Relaxed structures: Fd-3m MgIn2S4(100) on F-43m GaP(100)

1 cell of MgIn2S4(100) on 4 of GaP(100), with [011] along [01-1]; the film is strained by +1.0% and +1.0% in the plane and −1.2% along its normal. The learned potential PET-MAD placed the film on the substrate, for up to three pairs of terminations. DFT then relaxed up to 6 Å on each side of the interface, with the rest of the substrate held and the rest of the film rigid, and the same atoms of each slab alone.

The strained slab of Fd-3m MgIn2S4(100) alone (14 In, 7 Mg and 28 S atoms), relaxed in r2SCAN+rVV10:
49
Lattice="0 7.6854 0 -7.6854 0 0 0 0 33.6" pbc="T T F"
S -3.686 2.383 7.045
S -0.135 5.183 7.476
In -1.937 3.707 7.8
Mg -4.775 2.004 9.11
In -0.023 5.795 9.911
S -1.976 7.537 9.937
S -5.686 7.594 10.12
S -5.609 4.051 10.229
S -1.965 3.9 10.34
In -3.731 5.845 10.487
Mg -1.909 1.712 11.538
S -7.567 5.799 12.634
In -5.811 0.027 12.794
In -5.779 3.876 12.807
S -7.548 1.94 12.862
S -3.977 1.906 12.865
S -3.994 5.811 12.965
Mg -1.874 5.765 14.146
S -5.716 0.118 15.42
S -5.716 3.725 15.42
S -1.874 0.119 15.528
In -7.637 1.922 15.474
In -3.795 1.921 15.474
S -1.874 3.724 15.528
Mg -5.716 5.765 16.803
In -1.874 0.001 18.132
S -3.677 1.922 18.078
S -0.07 1.922 18.077
In -1.874 3.843 18.131
S -3.676 5.765 18.185
S -0.071 5.765 18.185
Mg -5.716 1.922 19.46
S -5.765 7.479 20.622
S -1.897 3.933 20.736
S -1.856 7.499 20.738
In -7.667 5.665 20.802
In -3.831 5.699 20.791
S -5.756 3.91 20.973
Mg -1.655 1.889 22.054
In -5.797 0.066 23.09
S -3.854 1.831 23.243
S -4.004 5.886 23.362
S -7.541 5.795 23.472
S -7.495 1.803 23.679
In -5.755 3.775 23.684
Mg -1.942 6.791 24.433
In -3.651 1.882 25.768
S -5.136 3.684 26.117
S -2.369 0.1 26.547

The interface (28 Ga, 14 In, 7 Mg, 28 P and 28 S atoms), relaxed in r2SCAN+rVV10:
105
Lattice="0 7.6854 0 -7.6854 0 0 0 0 51.2" pbc="T T F"
Ga -5.764 1.923 6.587
Ga -1.921 5.766 6.587
P -1.918 0.254 6.717
P -1.916 3.591 6.717
P -5.761 4.096 6.717
P -5.759 7.434 6.717
Ga -7.683 3.841 8.165
Ga -3.838 3.842 8.164
Ga -7.681 7.685 8.164
Ga -3.84 7.684 8.165
P -7.679 1.92 9.549
P -3.845 1.92 9.548
P -3.836 5.762 9.549
P -0.002 5.763 9.548
Ga -5.759 1.921 10.904
Ga -1.92 1.922 10.896
Ga -5.763 5.765 10.896
Ga -1.917 5.763 10.904
P -5.764 0 12.257
P -1.921 0 12.257
P -5.764 3.843 12.257
P -1.921 3.843 12.257
Ga -3.843 0 13.616
Ga 0 0 13.616
Ga -3.843 3.843 13.616
Ga 0 3.843 13.616
P -3.843 1.921 14.974
P 0 1.921 14.974
P -3.843 5.764 14.974
P 0 5.764 14.974
Ga -5.764 1.921 16.333
Ga -1.921 1.921 16.333
Ga -5.764 5.764 16.333
Ga -1.921 5.764 16.333
P -5.764 0 17.691
P -1.921 0 17.691
P -5.764 3.843 17.691
P -1.921 3.843 17.691
Ga -0.025 0.011 19.048
Ga -3.828 7.677 19.039
Ga -3.843 3.848 19.066
Ga -0.001 3.846 19.063
P -3.838 1.901 20.395
P -0.022 1.918 20.411
P -3.815 5.78 20.424
P -0.068 5.782 20.425
Ga -5.756 1.772 21.737
Ga -5.784 5.978 21.69
Ga -1.949 1.802 21.789
Ga -1.946 5.803 21.908
P -5.887 3.909 22.799
P -5.983 0.017 23.3
P -1.662 0.032 23.293
P -2.145 3.721 23.251
Ga -3.812 7.449 23.955
Ga -0.048 3.55 24.103
In -4.399 3.957 24.788
S -6.666 2.739 25.842
S -3.438 5.992 25.77
Mg -0.299 2.526 27.86
S -5.424 0.493 28.28
S -1.449 0.415 28.409
In -3.595 6.36 28.355
S -5.397 4.539 28.482
S -1.438 4.617 28.462
In -7.155 6.359 28.703
Mg -5.241 2.457 29.784
In -1.51 0.589 31.049
S -7.383 2.506 31.046
S -3.298 6.382 30.98
S -3.242 2.518 31.139
In -1.507 4.464 31.062
S -7.415 6.377 31.209
Mg -5.304 6.355 32.407
S -1.461 0.709 33.681
In -7.225 2.512 33.735
In -3.382 2.512 33.735
S -1.461 4.315 33.682
S -5.303 0.709 33.789
S -5.304 4.314 33.789
Mg -1.461 6.355 35.064
S -7.107 2.512 36.339
S -3.501 2.512 36.339
In -5.303 0.591 36.393
In -5.304 4.433 36.392
S -7.106 6.355 36.446
S -3.501 6.355 36.447
Mg -1.461 2.512 37.721
S -1.51 0.384 38.883
S -5.286 0.404 38.999
S -5.327 4.523 38.997
In -7.261 6.289 39.053
In -3.412 6.255 39.063
S -1.5 4.5 39.235
Mg -5.085 2.479 40.315
In -1.542 0.656 41.352
S -7.284 2.421 41.504
S -7.434 6.476 41.624
S -3.285 6.385 41.733
S -3.24 2.393 41.94
In -1.5 4.365 41.946
Mg -5.372 7.381 42.694
In -7.081 2.473 44.029
S -0.881 4.274 44.378
S -5.799 0.69 44.808
